Relaxed structures from a DFT study of an adlayer of atomic Cl on Ni/Si-terminated NiSi(111)

They can include metastable forms and reference structures, such as a clean host or a free molecule. Learned potentials proposed many of the starting structures, and made any amorphous part.

A slab (ClNi42Si48), relaxed in rev-vdW-DF2 with the first 51 atoms held:
91
Lattice="12.2077 0 0 -3.6401 9.4845 0 0 0 25" pbc="T T F"
Si 10.925 0.632 6
Si 5.643 3.794 6
Si 0.36 6.955 6
Ni 10.224 2.833 6.214
Ni 4.942 5.995 6.214
Ni -0.341 9.156 6.214
Si 5.426 0.475 6.349
Si 0.144 3.637 6.349
Si 7.069 6.798 6.349
Si 1.746 1.488 6.425
Si 8.671 4.65 6.425
Si 3.389 7.811 6.425
Ni 3.874 2.291 6.56
Ni -1.409 5.453 6.56
Ni 5.516 8.614 6.56
Si 8.455 1.331 6.774
Si 3.172 4.492 6.774
Si -2.11 7.654 6.774
Ni 6.365 2.25 7.511
Ni 1.083 5.412 7.511
Ni 8.008 8.573 7.511
Ni -0.119 1.743 7.78
Ni 6.806 4.905 7.78
Ni 1.523 8.066 7.78
Si 9.998 2.662 8.517
Si 4.716 5.824 8.517
Si -0.567 8.985 8.517
Ni 2.372 1.702 8.731
Ni 9.297 4.863 8.731
Ni 4.015 8.025 8.731
Si 6.102 0.357 8.942
Si 4.499 2.505 8.866
Si 0.82 3.518 8.942
Si -0.783 5.667 8.866
Si 7.745 6.68 8.942
Si 6.142 8.828 8.866
Ni 8.229 1.16 9.077
Ni 2.947 4.321 9.077
Ni -2.336 7.483 9.077
Si 0.603 0.2 9.291
Si 7.528 3.361 9.291
Si 2.246 6.522 9.291
Ni 10.721 1.119 10.028
Ni 5.438 4.28 10.028
Ni 0.156 7.441 10.028
Ni 4.236 0.612 10.296
Ni -1.046 3.773 10.296
Ni 5.879 6.934 10.296
Si 2.147 1.531 11.033
Si 9.072 4.692 11.033
Si 3.789 7.854 11.033
Ni 1.441 3.716 11.228
Ni 8.367 6.881 11.228
Ni 6.705 0.566 11.266
Si 8.856 1.337 11.417
Si 3.577 4.513 11.409
Si -1.7 7.672 11.425
Si 5.168 2.383 11.457
Si -0.112 5.527 11.486
Si 6.813 8.69 11.497
Ni 0.386 0.003 11.577
Ni 7.308 3.167 11.574
Ni 2.023 6.325 11.57
Si -0.318 2.221 11.795
Si 6.61 5.389 11.792
Si 1.325 8.538 11.768
Ni 9.767 3.134 12.539
Ni 4.486 6.3 12.543
Ni -0.806 9.463 12.603
Ni 3.287 2.626 12.829
Ni -1.998 5.767 12.854
Ni 4.919 8.937 12.865
Si 1.277 3.429 13.635
Si 8.201 6.617 13.634
Si 6.525 0.272 13.664
Ni 5.728 2.517 13.674
Ni 0.448 5.671 13.711
Ni 7.36 8.848 13.724
Si 0.92 0.06 13.949
Si 7.859 3.198 13.931
Si 2.58 6.355 13.929
Ni 1.139 8.17 13.94
Si 9.492 1.239 14.033
Ni -0.513 1.866 13.988
Si 4.227 4.389 14.02
Ni 6.432 5.022 13.982
Si -1.073 7.54 14.015
Si 4.16 0.961 14.245
Si -1.079 4.067 14.23
Si 5.842 7.227 14.239
Cl 3.658 1.008 16.28

A slab (ClNi42Si48), relaxed in rev-vdW-DF2 with the first 51 atoms held:
91
Lattice="12.2077 0 0 -3.6401 9.4845 0 0 0 25" pbc="T T F"
Si 10.925 0.632 6
Si 5.643 3.794 6
Si 0.36 6.955 6
Ni 10.224 2.833 6.214
Ni 4.942 5.995 6.214
Ni -0.341 9.156 6.214
Si 5.426 0.475 6.349
Si 0.144 3.637 6.349
Si 7.069 6.798 6.349
Si 1.746 1.488 6.425
Si 8.671 4.65 6.425
Si 3.389 7.811 6.425
Ni 3.874 2.291 6.56
Ni -1.409 5.453 6.56
Ni 5.516 8.614 6.56
Si 8.455 1.331 6.774
Si 3.172 4.492 6.774
Si -2.11 7.654 6.774
Ni 6.365 2.25 7.511
Ni 1.083 5.412 7.511
Ni 8.008 8.573 7.511
Ni -0.119 1.743 7.78
Ni 6.806 4.905 7.78
Ni 1.523 8.066 7.78
Si 9.998 2.662 8.517
Si 4.716 5.824 8.517
Si -0.567 8.985 8.517
Ni 2.372 1.702 8.731
Ni 9.297 4.863 8.731
Ni 4.015 8.025 8.731
Si 6.102 0.357 8.942
Si 4.499 2.505 8.866
Si 0.82 3.518 8.942
Si -0.783 5.667 8.866
Si 7.745 6.68 8.942
Si 6.142 8.828 8.866
Ni 8.229 1.16 9.077
Ni 2.947 4.321 9.077
Ni -2.336 7.483 9.077
Si 0.603 0.2 9.291
Si 7.528 3.361 9.291
Si 2.246 6.522 9.291
Ni 10.721 1.119 10.028
Ni 5.438 4.28 10.028
Ni 0.156 7.441 10.028
Ni 4.236 0.612 10.296
Ni -1.046 3.773 10.296
Ni 5.879 6.934 10.296
Si 2.147 1.531 11.033
Si 9.072 4.692 11.033
Si 3.789 7.854 11.033
Ni 6.73 0.563 11.206
Ni 1.429 3.716 11.241
Ni 8.369 6.882 11.213
Si 8.865 1.354 11.411
Si 3.573 4.503 11.415
Si -1.709 7.686 11.403
Si 5.168 2.368 11.498
Si -0.122 5.536 11.465
Si 6.815 8.686 11.503
Ni -3.261 9.478 11.538
Ni 7.303 3.174 11.574
Ni 2.03 6.332 11.571
Si -0.341 2.216 11.808
Si 6.614 5.393 11.794
Si 1.334 8.557 11.777
Ni 4.492 6.304 12.538
Ni 9.742 3.16 12.56
Ni -0.856 9.425 12.69
Ni 3.273 2.613 12.86
Ni -1.993 5.828 12.865
Ni 4.928 8.946 12.857
Si 6.559 0.328 13.606
Si 1.251 3.44 13.639
Si 8.201 6.654 13.627
Ni 5.705 2.554 13.727
Ni 0.478 5.686 13.667
Ni 7.37 8.9 13.736
Si 0.864 0.332 13.831
Si 7.834 3.248 13.949
Si 9.434 1.262 14.034
Ni -0.613 1.986 14.024
Si 4.21 4.417 14.028
Ni 6.415 5.057 13.984
Si 2.599 6.362 13.951
Ni 1.195 8.191 13.952
Si -0.98 7.47 14.13
Si -1.111 4.173 14.224
Si 5.85 7.255 14.239
Si 4.227 0.916 14.263
Cl -1.574 7.646 16.16

A slab (Cl4Ni42Si48), relaxed in rev-vdW-DF2 with the first 51 atoms held:
94
Lattice="12.2077 0 0 -3.6401 9.4845 0 0 0 25" pbc="T T F"
Si 10.925 0.632 6
Si 5.643 3.794 6
Si 0.36 6.955 6
Ni 10.224 2.833 6.214
Ni 4.942 5.995 6.214
Ni -0.341 9.156 6.214
Si 5.426 0.475 6.349
Si 0.144 3.637 6.349
Si 7.069 6.798 6.349
Si 1.746 1.488 6.425
Si 8.671 4.65 6.425
Si 3.389 7.811 6.425
Ni 3.874 2.291 6.56
Ni -1.409 5.453 6.56
Ni 5.516 8.614 6.56
Si 8.455 1.331 6.774
Si 3.172 4.492 6.774
Si -2.11 7.654 6.774
Ni 6.365 2.25 7.511
Ni 1.083 5.412 7.511
Ni 8.008 8.573 7.511
Ni -0.119 1.743 7.78
Ni 6.806 4.905 7.78
Ni 1.523 8.066 7.78
Si 9.998 2.662 8.517
Si 4.716 5.824 8.517
Si -0.567 8.985 8.517
Ni 2.372 1.702 8.731
Ni 9.297 4.863 8.731
Ni 4.015 8.025 8.731
Si 6.102 0.357 8.942
Si 4.499 2.505 8.866
Si 0.82 3.518 8.942
Si -0.783 5.667 8.866
Si 7.745 6.68 8.942
Si 6.142 8.828 8.866
Ni 8.229 1.16 9.077
Ni 2.947 4.321 9.077
Ni -2.336 7.483 9.077
Si 0.603 0.2 9.291
Si 7.528 3.361 9.291
Si 2.246 6.522 9.291
Ni 10.721 1.119 10.028
Ni 5.438 4.28 10.028
Ni 0.156 7.441 10.028
Ni 4.236 0.612 10.296
Ni -1.046 3.773 10.296
Ni 5.879 6.934 10.296
Si 2.147 1.531 11.033
Si 9.072 4.692 11.033
Si 3.789 7.854 11.033
Ni 8.353 6.895 11.248
Ni 6.696 0.569 11.28
Ni 1.429 3.731 11.253
Si 8.857 1.35 11.424
Si 5.156 2.391 11.438
Si 3.579 4.52 11.429
Si -1.701 7.681 11.416
Si -0.107 5.547 11.465
Ni 2.041 6.31 11.544
Si 6.812 8.712 11.461
Ni 0.391 0.006 11.571
Ni 7.317 3.166 11.574
Si -0.308 2.218 11.766
Si 6.618 5.382 11.759
Si 1.312 8.526 11.777
Ni 9.78 3.14 12.592
Ni -0.819 9.473 12.61
Ni 4.452 6.248 12.735
Ni 3.288 2.647 12.843
Ni -1.997 5.774 12.824
Ni 4.916 8.927 12.83
Ni 5.774 2.474 13.633
Si 8.192 6.602 13.646
Si 6.521 0.228 13.664
Si 1.26 3.425 13.655
Ni 0.477 5.692 13.676
Ni 7.383 8.842 13.666
Si 0.923 0.094 13.944
Ni -0.513 1.869 13.935
Ni 6.474 4.999 13.924
Si 2.531 6.626 13.852
Si 9.502 1.201 13.996
Si 7.877 3.184 13.952
Si -1.112 7.522 14
Ni 1.037 8.259 13.961
Si 4.311 4.252 14.128
Si -1.103 4.136 14.249
Si 4.135 1.024 14.258
Si 5.832 7.291 14.272
Cl 3.666 4.441 16.128
Cl 3.656 0.914 16.288
Cl 10.594 4.158 16.277
Cl 5.444 7.45 16.311

A slab (Cl4Ni42Si48), relaxed in rev-vdW-DF2 with the first 51 atoms held:
94
Lattice="12.2077 0 0 -3.6401 9.4845 0 0 0 25" pbc="T T F"
Si 10.925 0.632 6
Si 5.643 3.794 6
Si 0.36 6.955 6
Ni 10.224 2.833 6.214
Ni 4.942 5.995 6.214
Ni -0.341 9.156 6.214
Si 5.426 0.475 6.349
Si 0.144 3.637 6.349
Si 7.069 6.798 6.349
Si 1.746 1.488 6.425
Si 8.671 4.65 6.425
Si 3.389 7.811 6.425
Ni 3.874 2.291 6.56
Ni -1.409 5.453 6.56
Ni 5.516 8.614 6.56
Si 8.455 1.331 6.774
Si 3.172 4.492 6.774
Si -2.11 7.654 6.774
Ni 6.365 2.25 7.511
Ni 1.083 5.412 7.511
Ni 8.008 8.573 7.511
Ni -0.119 1.743 7.78
Ni 6.806 4.905 7.78
Ni 1.523 8.066 7.78
Si 9.998 2.662 8.517
Si 4.716 5.824 8.517
Si -0.567 8.985 8.517
Ni 2.372 1.702 8.731
Ni 9.297 4.863 8.731
Ni 4.015 8.025 8.731
Si 6.102 0.357 8.942
Si 4.499 2.505 8.866
Si 0.82 3.518 8.942
Si -0.783 5.667 8.866
Si 7.745 6.68 8.942
Si 6.142 8.828 8.866
Ni 8.229 1.16 9.077
Ni 2.947 4.321 9.077
Ni -2.336 7.483 9.077
Si 0.603 0.2 9.291
Si 7.528 3.361 9.291
Si 2.246 6.522 9.291
Ni 10.721 1.119 10.028
Ni 5.438 4.28 10.028
Ni 0.156 7.441 10.028
Ni 4.236 0.612 10.296
Ni -1.046 3.773 10.296
Ni 5.879 6.934 10.296
Si 2.147 1.531 11.033
Si 9.072 4.692 11.033
Si 3.789 7.854 11.033
Ni 8.361 6.896 11.217
Ni 6.714 0.582 11.29
Ni 1.427 3.728 11.253
Si 8.868 1.369 11.434
Si 5.18 2.394 11.406
Si 3.573 4.525 11.411
Si -1.704 7.668 11.428
Si -0.12 5.546 11.467
Si 6.81 8.71 11.456
Ni 0.383 0.003 11.579
Ni 7.325 3.207 11.638
Ni 2.029 6.329 11.567
Si -0.325 2.216 11.767
Si 6.615 5.398 11.773
Si 1.328 8.537 11.765
Ni 9.758 3.146 12.649
Ni 4.482 6.298 12.615
Ni -0.792 9.455 12.579
Ni 3.298 2.597 12.802
Ni 4.93 8.926 12.82
Ni -2.015 5.77 12.854
Ni 5.725 2.429 13.603
Si 1.278 3.415 13.639
Si 8.21 6.694 13.589
Si 6.527 0.19 13.671
Ni 0.476 5.666 13.664
Ni 7.376 8.854 13.686
Si 0.949 0.033 13.946
Ni -0.474 1.846 13.936
Ni 6.43 5.004 13.939
Si 2.584 6.399 13.933
Ni 1.117 8.158 13.936
Si 9.54 1.167 14.035
Si 4.229 4.326 13.967
Si -1.078 7.527 14.023
Si 7.851 2.903 14.059
Si 4.147 0.935 14.245
Si -1.077 4.119 14.255
Si 5.81 7.284 14.257
Cl 7.616 4.198 15.84
Cl 3.634 1.03 16.27
Cl -1.282 4.106 16.336
Cl 5.321 7.335 16.291

A slab (Cl4Ni42Si48), relaxed in rev-vdW-DF2 with the first 51 atoms held:
94
Lattice="12.2077 0 0 -3.6401 9.4845 0 0 0 25" pbc="T T F"
Si 10.925 0.632 6
Si 5.643 3.794 6
Si 0.36 6.955 6
Ni 10.224 2.833 6.214
Ni 4.942 5.995 6.214
Ni -0.341 9.156 6.214
Si 5.426 0.475 6.349
Si 0.144 3.637 6.349
Si 7.069 6.798 6.349
Si 1.746 1.488 6.425
Si 8.671 4.65 6.425
Si 3.389 7.811 6.425
Ni 3.874 2.291 6.56
Ni -1.409 5.453 6.56
Ni 5.516 8.614 6.56
Si 8.455 1.331 6.774
Si 3.172 4.492 6.774
Si -2.11 7.654 6.774
Ni 6.365 2.25 7.511
Ni 1.083 5.412 7.511
Ni 8.008 8.573 7.511
Ni -0.119 1.743 7.78
Ni 6.806 4.905 7.78
Ni 1.523 8.066 7.78
Si 9.998 2.662 8.517
Si 4.716 5.824 8.517
Si -0.567 8.985 8.517
Ni 2.372 1.702 8.731
Ni 9.297 4.863 8.731
Ni 4.015 8.025 8.731
Si 6.102 0.357 8.942
Si 4.499 2.505 8.866
Si 0.82 3.518 8.942
Si -0.783 5.667 8.866
Si 7.745 6.68 8.942
Si 6.142 8.828 8.866
Ni 8.229 1.16 9.077
Ni 2.947 4.321 9.077
Ni -2.336 7.483 9.077
Si 0.603 0.2 9.291
Si 7.528 3.361 9.291
Si 2.246 6.522 9.291
Ni 10.721 1.119 10.028
Ni 5.438 4.28 10.028
Ni 0.156 7.441 10.028
Ni 4.236 0.612 10.296
Ni -1.046 3.773 10.296
Ni 5.879 6.934 10.296
Si 2.147 1.531 11.033
Si 9.072 4.692 11.033
Si 3.789 7.854 11.033
Ni 6.711 0.572 11.246
Ni 1.413 3.73 11.282
Ni 8.353 6.893 11.252
Si 8.865 1.356 11.416
Si 3.575 4.511 11.424
Si -0.126 5.552 11.437
Si -1.705 7.68 11.428
Si 5.17 2.389 11.462
Si 6.818 8.709 11.464
Ni -3.24 9.471 11.544
Ni 7.317 3.168 11.57
Ni 2.035 6.328 11.575
Si -0.331 2.202 11.777
Si 6.617 5.379 11.765
Si 1.337 8.544 11.758
Ni 9.747 3.149 12.61
Ni 4.498 6.301 12.591
Ni -0.828 9.41 12.731
Ni 3.275 2.603 12.831
Ni -1.994 5.806 12.842
Ni 4.929 8.932 12.824
Si 6.553 0.283 13.647
Ni 0.491 5.635 13.631
Ni 5.742 2.521 13.669
Si 1.238 3.389 13.666
Si 8.185 6.584 13.655
Ni 7.404 8.851 13.675
Si 0.891 0.301 13.85
Si 7.849 3.258 13.944
Ni 6.411 5.03 13.934
Ni 1.195 8.162 13.922
Si 9.454 1.197 13.997
Ni -0.604 1.933 13.961
Si 4.219 4.363 13.997
Si 2.595 6.342 13.953
Si -0.971 7.416 14.12
Si 5.824 7.295 14.249
Si 4.191 0.966 14.27
Si -1.148 4.184 14.258
Cl -1.607 7.606 16.123
Cl 3.802 1.126 16.309
Cl 10.577 4.08 16.287
Cl 5.31 7.322 16.276

A slab (Cl4Ni42Si48), relaxed in rev-vdW-DF2 with the first 51 atoms held:
94
Lattice="12.2077 0 0 -3.6401 9.4845 0 0 0 25" pbc="T T F"
Si 10.925 0.632 6
Si 5.643 3.794 6
Si 0.36 6.955 6
Ni 10.224 2.833 6.214
Ni 4.942 5.995 6.214
Ni -0.341 9.156 6.214
Si 5.426 0.475 6.349
Si 0.144 3.637 6.349
Si 7.069 6.798 6.349
Si 1.746 1.488 6.425
Si 8.671 4.65 6.425
Si 3.389 7.811 6.425
Ni 3.874 2.291 6.56
Ni -1.409 5.453 6.56
Ni 5.516 8.614 6.56
Si 8.455 1.331 6.774
Si 3.172 4.492 6.774
Si -2.11 7.654 6.774
Ni 6.365 2.25 7.511
Ni 1.083 5.412 7.511
Ni 8.008 8.573 7.511
Ni -0.119 1.743 7.78
Ni 6.806 4.905 7.78
Ni 1.523 8.066 7.78
Si 9.998 2.662 8.517
Si 4.716 5.824 8.517
Si -0.567 8.985 8.517
Ni 2.372 1.702 8.731
Ni 9.297 4.863 8.731
Ni 4.015 8.025 8.731
Si 6.102 0.357 8.942
Si 4.499 2.505 8.866
Si 0.82 3.518 8.942
Si -0.783 5.667 8.866
Si 7.745 6.68 8.942
Si 6.142 8.828 8.866
Ni 8.229 1.16 9.077
Ni 2.947 4.321 9.077
Ni -2.336 7.483 9.077
Si 0.603 0.2 9.291
Si 7.528 3.361 9.291
Si 2.246 6.522 9.291
Ni 10.721 1.119 10.028
Ni 5.438 4.28 10.028
Ni 0.156 7.441 10.028
Ni 4.236 0.612 10.296
Ni -1.046 3.773 10.296
Ni 5.879 6.934 10.296
Si 2.147 1.531 11.033
Si 9.072 4.692 11.033
Si 3.789 7.854 11.033
Ni 6.727 0.56 11.226
Ni 1.439 3.744 11.198
Ni 8.335 6.907 11.313
Si 8.859 1.372 11.423
Si 3.584 4.511 11.416
Si -1.714 7.67 11.419
Si 6.802 8.721 11.391
Si 5.176 2.369 11.496
Ni 7.316 3.154 11.544
Si -0.11 5.551 11.455
Ni 0.394 0.041 11.617
Ni 2.031 6.334 11.574
Si -0.297 2.241 11.759
Si 6.59 5.363 11.776
Si 1.326 8.552 11.793
Ni 4.46 6.307 12.601
Ni -0.802 9.457 12.563
Ni 3.277 2.598 12.837
Ni 9.734 3.085 12.751
Ni -1.998 5.748 12.818
Ni 4.954 8.961 12.828
Si 6.575 0.272 13.641
Si 1.308 3.562 13.568
Ni 7.414 8.725 13.568
Ni 5.746 2.523 13.726
Ni 0.451 5.719 13.676
Si 8.159 6.484 13.679
Ni -0.366 1.825 13.914
Si 7.808 3.426 13.864
Si 4.141 4.373 14.012
Ni 6.307 5.063 13.956
Si 2.569 6.435 13.954
Si -1.037 7.499 14.023
Ni 1.135 8.211 13.983
Si 9.66 1.076 14.086
Si -2.685 9.237 14.059
Si 4.204 0.923 14.214
Si -1.075 4.118 14.266
Si 5.774 7.314 14.251
Cl 0.907 1.012 15.865
Cl 9.1 1.224 16.112
Cl -1.428 4.293 16.312
Cl 5.292 7.232 16.281

A slab (Cl6Ni42Si48), relaxed in rev-vdW-DF2 with the first 51 atoms held:
96
Lattice="12.2077 0 0 -3.6401 9.4845 0 0 0 25" pbc="T T F"
Si 10.925 0.632 6
Si 5.643 3.794 6
Si 0.36 6.955 6
Ni 10.224 2.833 6.214
Ni 4.942 5.995 6.214
Ni -0.341 9.156 6.214
Si 5.426 0.475 6.349
Si 0.144 3.637 6.349
Si 7.069 6.798 6.349
Si 1.746 1.488 6.425
Si 8.671 4.65 6.425
Si 3.389 7.811 6.425
Ni 3.874 2.291 6.56
Ni -1.409 5.453 6.56
Ni 5.516 8.614 6.56
Si 8.455 1.331 6.774
Si 3.172 4.492 6.774
Si -2.11 7.654 6.774
Ni 6.365 2.25 7.511
Ni 1.083 5.412 7.511
Ni 8.008 8.573 7.511
Ni -0.119 1.743 7.78
Ni 6.806 4.905 7.78
Ni 1.523 8.066 7.78
Si 9.998 2.662 8.517
Si 4.716 5.824 8.517
Si -0.567 8.985 8.517
Ni 2.372 1.702 8.731
Ni 9.297 4.863 8.731
Ni 4.015 8.025 8.731
Si 6.102 0.357 8.942
Si 4.499 2.505 8.866
Si 0.82 3.518 8.942
Si -0.783 5.667 8.866
Si 7.745 6.68 8.942
Si 6.142 8.828 8.866
Ni 8.229 1.16 9.077
Ni 2.947 4.321 9.077
Ni -2.336 7.483 9.077
Si 0.603 0.2 9.291
Si 7.528 3.361 9.291
Si 2.246 6.522 9.291
Ni 10.721 1.119 10.028
Ni 5.438 4.28 10.028
Ni 0.156 7.441 10.028
Ni 4.236 0.612 10.296
Ni -1.046 3.773 10.296
Ni 5.879 6.934 10.296
Si 2.147 1.531 11.033
Si 9.072 4.692 11.033
Si 3.789 7.854 11.033
Ni 8.372 6.907 11.183
Ni 6.704 0.594 11.286
Ni 1.423 3.728 11.255
Si 8.863 1.376 11.43
Si 5.16 2.403 11.388
Si 3.571 4.525 11.423
Si -1.7 7.679 11.423
Si -0.121 5.55 11.451
Ni 2.041 6.316 11.537
Si 6.817 8.714 11.464
Ni -3.244 9.477 11.544
Ni 7.321 3.215 11.626
Si -0.338 2.21 11.78
Si 6.636 5.413 11.759
Si 1.325 8.533 11.763
Ni 9.737 3.168 12.656
Ni 4.462 6.249 12.735
Ni -0.863 9.423 12.718
Ni 3.297 2.625 12.821
Ni 4.929 8.914 12.821
Ni -2.002 5.804 12.854
Si 8.22 6.729 13.545
Ni 5.75 2.418 13.56
Si 1.262 3.404 13.634
Ni 0.524 5.675 13.631
Si 6.519 0.188 13.651
Ni 7.394 8.901 13.686
Si 0.888 0.326 13.859
Ni 6.511 5.016 13.912
Si 2.558 6.616 13.855
Ni 1.059 8.23 13.932
Si 9.483 1.182 14.012
Ni -0.587 1.957 13.961
Si 7.839 2.953 14.078
Si 4.342 4.242 14.079
Si -1.042 7.403 14.158
Si 4.141 0.994 14.274
Si -1.088 4.202 14.259
Si 5.848 7.298 14.275
Cl 7.602 4.233 15.866
Cl 3.731 4.436 16.086
Cl -1.722 7.547 16.151
Cl 3.772 1.015 16.317
Cl -1.273 4.025 16.332
Cl 5.478 7.486 16.316

A slab (Cl6Ni42Si48), relaxed in rev-vdW-DF2 with the first 51 atoms held:
96
Lattice="12.2077 0 0 -3.6401 9.4845 0 0 0 25" pbc="T T F"
Si 10.925 0.632 6
Si 5.643 3.794 6
Si 0.36 6.955 6
Ni 10.224 2.833 6.214
Ni 4.942 5.995 6.214
Ni -0.341 9.156 6.214
Si 5.426 0.475 6.349
Si 0.144 3.637 6.349
Si 7.069 6.798 6.349
Si 1.746 1.488 6.425
Si 8.671 4.65 6.425
Si 3.389 7.811 6.425
Ni 3.874 2.291 6.56
Ni -1.409 5.453 6.56
Ni 5.516 8.614 6.56
Si 8.455 1.331 6.774
Si 3.172 4.492 6.774
Si -2.11 7.654 6.774
Ni 6.365 2.25 7.511
Ni 1.083 5.412 7.511
Ni 8.008 8.573 7.511
Ni -0.119 1.743 7.78
Ni 6.806 4.905 7.78
Ni 1.523 8.066 7.78
Si 9.998 2.662 8.517
Si 4.716 5.824 8.517
Si -0.567 8.985 8.517
Ni 2.372 1.702 8.731
Ni 9.297 4.863 8.731
Ni 4.015 8.025 8.731
Si 6.102 0.357 8.942
Si 4.499 2.505 8.866
Si 0.82 3.518 8.942
Si -0.783 5.667 8.866
Si 7.745 6.68 8.942
Si 6.142 8.828 8.866
Ni 8.229 1.16 9.077
Ni 2.947 4.321 9.077
Ni -2.336 7.483 9.077
Si 0.603 0.2 9.291
Si 7.528 3.361 9.291
Si 2.246 6.522 9.291
Ni 10.721 1.119 10.028
Ni 5.438 4.28 10.028
Ni 0.156 7.441 10.028
Ni 4.236 0.612 10.296
Ni -1.046 3.773 10.296
Ni 5.879 6.934 10.296
Si 2.147 1.531 11.033
Si 9.072 4.692 11.033
Si 3.789 7.854 11.033
Ni 6.709 0.574 11.24
Ni 1.426 3.736 11.24
Ni 8.351 6.897 11.24
Si 8.864 1.357 11.428
Si 5.167 2.394 11.446
Si 3.581 4.519 11.428
Si -0.115 5.556 11.446
Si -1.702 7.68 11.428
Si 6.81 8.717 11.446
Ni 7.33 3.151 11.536
Ni 2.047 6.312 11.536
Ni -3.235 9.474 11.536
Si -0.306 2.211 11.764
Si 6.619 5.372 11.764
Si 1.337 8.534 11.764
Ni 9.724 3.115 12.714
Ni 4.441 6.276 12.714
Ni -0.842 9.438 12.714
Ni 3.292 2.64 12.838
Ni -1.991 5.802 12.838
Ni 4.935 8.963 12.838
Si 6.537 0.27 13.626
Ni 5.799 2.534 13.632
Si 1.254 3.432 13.626
Ni 0.516 5.696 13.632
Si 8.179 6.593 13.626
Ni 7.441 8.857 13.632
Si 0.904 0.34 13.848
Si 7.829 3.501 13.848
Si 2.547 6.662 13.848
Ni -0.568 1.963 13.939
Ni 6.357 5.125 13.939
Ni 1.075 8.286 13.939
Si 9.543 1.102 14.129
Si 4.26 4.263 14.129
Si -1.022 7.425 14.129
Si 4.184 1.049 14.277
Si -1.099 4.211 14.277
Si 5.826 7.372 14.277
Cl 8.837 1.314 16.108
Cl 3.555 4.475 16.108
Cl -1.727 7.636 16.108
Cl 3.841 1.037 16.324
Cl -1.442 4.199 16.324
Cl 5.484 7.36 16.324

A slab (Cl6Ni42Si48), relaxed in rev-vdW-DF2 with the first 51 atoms held:
96
Lattice="12.2077 0 0 -3.6401 9.4845 0 0 0 25" pbc="T T F"
Si 10.925 0.632 6
Si 5.643 3.794 6
Si 0.36 6.955 6
Ni 10.224 2.833 6.214
Ni 4.942 5.995 6.214
Ni -0.341 9.156 6.214
Si 5.426 0.475 6.349
Si 0.144 3.637 6.349
Si 7.069 6.798 6.349
Si 1.746 1.488 6.425
Si 8.671 4.65 6.425
Si 3.389 7.811 6.425
Ni 3.874 2.291 6.56
Ni -1.409 5.453 6.56
Ni 5.516 8.614 6.56
Si 8.455 1.331 6.774
Si 3.172 4.492 6.774
Si -2.11 7.654 6.774
Ni 6.365 2.25 7.511
Ni 1.083 5.412 7.511
Ni 8.008 8.573 7.511
Ni -0.119 1.743 7.78
Ni 6.806 4.905 7.78
Ni 1.523 8.066 7.78
Si 9.998 2.662 8.517
Si 4.716 5.824 8.517
Si -0.567 8.985 8.517
Ni 2.372 1.702 8.731
Ni 9.297 4.863 8.731
Ni 4.015 8.025 8.731
Si 6.102 0.357 8.942
Si 4.499 2.505 8.866
Si 0.82 3.518 8.942
Si -0.783 5.667 8.866
Si 7.745 6.68 8.942
Si 6.142 8.828 8.866
Ni 8.229 1.16 9.077
Ni 2.947 4.321 9.077
Ni -2.336 7.483 9.077
Si 0.603 0.2 9.291
Si 7.528 3.361 9.291
Si 2.246 6.522 9.291
Ni 10.721 1.119 10.028
Ni 5.438 4.28 10.028
Ni 0.156 7.441 10.028
Ni 4.236 0.612 10.296
Ni -1.046 3.773 10.296
Ni 5.879 6.934 10.296
Si 2.147 1.531 11.033
Si 9.072 4.692 11.033
Si 3.789 7.854 11.033
Ni 1.443 3.739 11.191
Ni 8.373 6.921 11.227
Ni 6.702 0.588 11.294
Si 8.857 1.381 11.424
Si 5.156 2.398 11.39
Si 3.572 4.526 11.419
Si -1.693 7.698 11.432
Si 6.819 8.722 11.404
Si -0.112 5.547 11.464
Ni 2.033 6.316 11.545
Ni 0.394 0.056 11.628
Ni 7.323 3.211 11.615
Si -0.317 2.249 11.779
Si 6.622 5.403 11.762
Si 1.302 8.531 11.775
Ni 9.752 3.154 12.669
Ni 4.451 6.24 12.734
Ni -0.834 9.481 12.652
Ni 3.284 2.631 12.84
Ni -1.997 5.759 12.836
Ni 4.939 8.902 12.797
Ni 5.772 2.418 13.546
Si 1.296 3.556 13.542
Si 6.54 0.187 13.647
Si 8.206 6.637 13.582
Ni 7.358 8.807 13.611
Ni 0.482 5.731 13.681
Ni -0.484 1.862 13.943
Ni 6.502 4.974 13.917
Si 2.551 6.619 13.857
Si 9.527 1.15 13.988
Si -1.086 7.496 14.037
Ni 1.058 8.248 13.959
Si 7.866 2.936 14.079
Si 4.33 4.231 14.087
Si -2.726 9.284 14.057
Si 4.168 1.007 14.255
Si -1.071 4.139 14.273
Si 5.826 7.26 14.269
Cl 0.72 1.104 15.834
Cl 7.581 4.145 15.901
Cl 3.74 4.378 16.105
Cl 4.004 0.877 16.332
Cl -1.272 4.247 16.349
Cl 5.448 7.478 16.305
